Relaxed structures: Fm-3m KCl(110) on Pnma SnSe(100)

5 cells of KCl(110) on 7 of SnSe(100), with [001] along [011]; the film is strained by −0.2% and −3.5% in the plane and +1.8% along its normal. The learned potential PET-MAD placed the film on the substrate, for up to three pairs of terminations. DFT then relaxed up to 6 Å on each side of the interface, with the rest of the substrate held and the rest of the film rigid, and the same atoms of each slab alone.

The interface (45 Cl, 45 K, 56 Se and 56 Sn atoms), relaxed in r2SCAN+rVV10:
202
Lattice="4.1122 4.6081 0 -16.4488 13.8242 0 0 0 56" pbc="T T F"
Sn -1.044 4.126 7.412
Sn 3.068 4.126 7.412
Sn -9.269 8.734 7.412
Sn -5.156 8.734 7.412
Sn -1.044 8.734 7.412
Sn -13.381 13.342 7.412
Sn -9.269 13.342 7.412
Se 1.012 2.27 7.717
Se -7.212 6.878 7.717
Se -3.1 6.878 7.717
Se 1.012 6.878 7.717
Se -11.324 11.486 7.717
Se -7.212 11.486 7.717
Se -11.324 16.095 7.717
Se -5.158 4.576 10.114
Se -1.046 4.575 10.114
Se 3.067 4.575 10.114
Se -9.27 9.184 10.114
Se -5.158 9.184 10.114
Se -13.382 13.792 10.114
Se -9.27 13.792 10.114
Sn 1.01 1.81 10.416
Sn -7.215 6.418 10.416
Sn -3.103 6.418 10.416
Sn 1.01 6.418 10.416
Sn -11.327 11.026 10.416
Sn -7.215 11.026 10.416
Sn -11.327 15.634 10.416
Sn -1.028 2.869 13.176
Sn -5.14 7.477 13.176
Sn -1.028 7.477 13.176
Sn -13.365 12.085 13.176
Sn -9.252 12.085 13.176
Sn -5.14 12.085 13.176
Sn -13.365 16.693 13.176
Se -3.084 4.697 13.511
Se 1.028 4.697 13.511
Se -7.196 9.305 13.511
Se -3.084 9.305 13.511
Se -15.421 13.913 13.511
Se -11.309 13.913 13.511
Se -7.196 13.913 13.511
Se -1.028 2.393 15.901
Se -5.14 7.001 15.901
Se -1.028 7.001 15.901
Se -13.365 11.609 15.901
Se -9.252 11.609 15.901
Se -5.14 11.609 15.901
Se -13.365 16.217 15.901
Sn -3.084 5.173 16.236
Sn 1.028 5.173 16.236
Sn -11.309 9.781 16.236
Sn -7.196 9.781 16.236
Sn -3.084 9.781 16.236
Sn -15.421 14.389 16.236
Sn -11.309 14.389 16.236
Sn -1.028 4.043 18.919
Sn 3.084 4.043 18.919
Sn -9.252 8.651 18.919
Sn -5.14 8.651 18.919
Sn -1.028 8.651 18.919
Sn -13.365 13.259 18.919
Sn -9.252 13.259 18.919
Se 1.028 2.215 19.254
Se -7.196 6.824 19.254
Se -3.084 6.824 19.254
Se 1.028 6.824 19.254
Se -11.309 11.432 19.254
Se -7.196 11.432 19.254
Se -11.309 16.04 19.254
Se -5.14 4.519 21.644
Se -1.028 4.519 21.644
Se 3.084 4.519 21.644
Se -9.252 9.128 21.644
Se -5.14 9.128 21.644
Se -13.365 13.736 21.644
Se -9.252 13.736 21.644
Sn 1.028 1.739 21.979
Sn -7.196 6.347 21.979
Sn -3.084 6.347 21.979
Sn 1.028 6.347 21.979
Sn -11.309 10.956 21.979
Sn -7.196 10.956 21.979
Sn -11.309 15.563 21.979
Sn -0.945 2.933 24.717
Sn -5.107 7.375 24.745
Sn -13.368 12.002 24.677
Sn -5.162 12.065 24.653
Sn -13.358 16.719 24.67
Sn -0.97 7.501 24.805
Sn -9.238 11.92 24.811
Se -15.396 13.879 24.895
Se 1.111 4.786 25.029
Se -7.151 9.258 24.968
Se -11.279 13.82 25.026
Se -7.263 13.825 25.011
Se -2.999 4.747 25.099
Se -3.098 9.264 25.079
Se -0.859 2.471 27.414
Se -13.404 11.625 27.389
Se -5.099 11.74 27.395
Se -13.353 16.126 27.433
Se -5.117 6.851 27.466
Se -9.298 11.349 27.547
Se -0.866 7.187 27.565
Sn -15.393 14.196 27.644
Sn -11.301 14.346 27.644
Sn 1.216 5.345 27.733
Sn -7.451 9.238 27.687
Sn -3.14 9.818 27.747
Sn -11.433 9.677 27.784
Sn -3.285 4.753 27.852
K -3.049 7.425 30.578
K -0.214 4.22 30.736
Cl -5.087 5.1 30.666
Cl -8.179 8.26 30.746
K -6.094 10.567 30.698
Cl -11.709 10.684 30.731
K -9.631 12.933 30.657
Cl -2.279 1.955 30.753
Cl -14.975 13.642 30.778
K -12.914 15.931 30.767
K -6.658 6.629 32.845
Cl -4.601 8.934 32.819
Cl -11.269 14.405 32.845
K -0.357 0.911 32.947
Cl 1.709 3.207 32.938
K -3.665 3.612 32.91
Cl -1.611 5.918 32.872
K -9.978 9.424 32.922
Cl -7.914 11.724 32.889
K -13.344 12.117 32.874
K -3.113 7.445 35.131
Cl -8.381 7.953 35.135
K -6.323 10.257 35.123
Cl -11.695 10.744 35.148
K -9.632 13.041 35.136
Cl -15.052 13.408 35.148
K -12.987 15.707 35.144
Cl -1.925 2.347 35.167
K 0.127 4.652 35.155
Cl -5.172 5.143 35.151
K -0.219 1.006 37.384
Cl 1.837 3.31 37.384
K -3.509 3.771 37.384
Cl -1.453 6.075 37.384
K -6.799 6.535 37.384
Cl -4.742 8.839 37.384
K -10.088 9.3 37.384
Cl -8.032 11.604 37.384
K -13.378 12.065 37.384
Cl -11.322 14.369 37.384
Cl -1.864 2.388 39.631
K 0.192 4.692 39.631
Cl -5.154 5.153 39.631
K -3.098 7.457 39.631
Cl -8.444 7.918 39.631
K -6.387 10.222 39.631
Cl -11.733 10.683 39.631
K -9.677 12.987 39.631
Cl -15.023 13.447 39.631
K -12.967 15.752 39.631
K -0.219 1.006 41.879
Cl 1.837 3.31 41.879
K -3.509 3.771 41.879
Cl -1.453 6.075 41.879
K -6.799 6.535 41.879
Cl -4.742 8.839 41.879
K -10.088 9.3 41.879
Cl -8.032 11.604 41.879
K -13.378 12.065 41.879
Cl -11.322 14.369 41.879
Cl -1.864 2.388 44.126
K 0.192 4.692 44.126
Cl -5.154 5.153 44.126
K -3.098 7.457 44.126
Cl -8.444 7.918 44.126
K -6.387 10.222 44.126
Cl -11.733 10.683 44.126
K -9.677 12.987 44.126
Cl -15.023 13.447 44.126
K -12.967 15.752 44.126
K -0.214 1.01 46.401
Cl 1.839 3.317 46.393
K -3.503 3.775 46.401
Cl -1.45 6.081 46.393
K -6.793 6.54 46.401
Cl -4.74 8.846 46.393
K -10.083 9.304 46.401
Cl -8.03 11.611 46.393
K -13.373 12.069 46.401
Cl -11.32 14.376 46.393
K 0.189 4.695 48.533
K -3.1 7.46 48.533
K -6.39 10.225 48.533
K -9.68 12.99 48.533
K -12.97 15.754 48.533
Cl -1.861 2.387 48.585
Cl -5.15 5.152 48.585
Cl -8.44 7.916 48.585
Cl -11.73 10.681 48.585
Cl -15.02 13.446 48.585

The strained slab of Fm-3m KCl(110) alone (45 Cl and 45 K atoms), relaxed in r2SCAN+rVV10:
90
Lattice="4.1122 4.6081 0 -16.4488 13.8242 0 0 0 32" pbc="T T F"
Cl -8.439 7.9 7.044
Cl -1.87 2.374 7.053
K 0.18 4.68 7.117
Cl -5.141 5.152 7.051
K -3.09 7.464 7.114
K -6.389 10.208 7.115
Cl -11.744 10.668 7.051
K -9.704 12.98 7.114
Cl -15.003 13.47 7.053
K -12.952 15.779 7.121
K -0.212 1.011 9.238
K -3.505 3.764 9.232
K -6.794 6.535 9.232
K -10.089 9.281 9.222
K -13.371 12.071 9.23
Cl 1.841 3.32 9.271
Cl -1.454 6.073 9.264
Cl -4.742 8.841 9.267
Cl -8.043 11.595 9.256
Cl -11.322 14.382 9.267
Cl -1.855 2.392 11.515
K 0.2 4.697 11.532
Cl -5.154 5.149 11.511
K -3.096 7.454 11.529
Cl -8.448 7.912 11.511
K -6.394 10.215 11.531
Cl -11.728 10.678 11.508
K -9.672 12.984 11.527
Cl -15.019 13.452 11.513
K -12.963 15.758 11.53
K -0.218 1.002 13.755
Cl 1.838 3.306 13.755
K -3.508 3.767 13.755
Cl -1.452 6.071 13.755
K -6.798 6.532 13.755
Cl -4.742 8.836 13.755
K -10.088 9.297 13.755
Cl -8.031 11.601 13.755
K -13.377 12.062 13.755
Cl -11.321 14.366 13.755
Cl -1.863 2.385 16.002
K 0.193 4.689 16.002
Cl -5.153 5.15 16.002
K -3.097 7.454 16.002
Cl -8.443 7.914 16.002
K -6.387 10.219 16.002
Cl -11.732 10.679 16.002
K -9.676 12.983 16.002
Cl -15.022 13.444 16.002
K -12.966 15.748 16.002
K -0.218 1.002 18.25
Cl 1.838 3.306 18.25
K -3.508 3.767 18.25
Cl -1.452 6.071 18.25
K -6.798 6.532 18.25
Cl -4.742 8.836 18.25
K -10.088 9.297 18.25
Cl -8.031 11.601 18.25
K -13.377 12.062 18.25
Cl -11.321 14.366 18.25
Cl -1.863 2.385 20.497
K 0.193 4.689 20.497
Cl -5.153 5.15 20.497
K -3.097 7.454 20.497
Cl -8.443 7.914 20.497
K -6.387 10.219 20.497
Cl -11.732 10.679 20.497
K -9.676 12.983 20.497
Cl -15.022 13.444 20.497
K -12.966 15.748 20.497
K -0.213 1.006 22.773
Cl 1.84 3.313 22.764
K -3.502 3.771 22.773
Cl -1.449 6.078 22.764
K -6.792 6.536 22.773
Cl -4.739 8.843 22.764
K -10.082 9.301 22.773
Cl -8.029 11.608 22.764
K -13.372 12.066 22.773
Cl -11.319 14.373 22.764
K 0.19 4.692 24.904
K -3.099 7.456 24.904
K -6.389 10.221 24.904
K -9.679 12.986 24.904
K -12.969 15.751 24.904
Cl -1.86 2.383 24.956
Cl -5.149 5.148 24.956
Cl -8.439 7.913 24.956
Cl -11.729 10.678 24.956
Cl -15.019 13.443 24.956
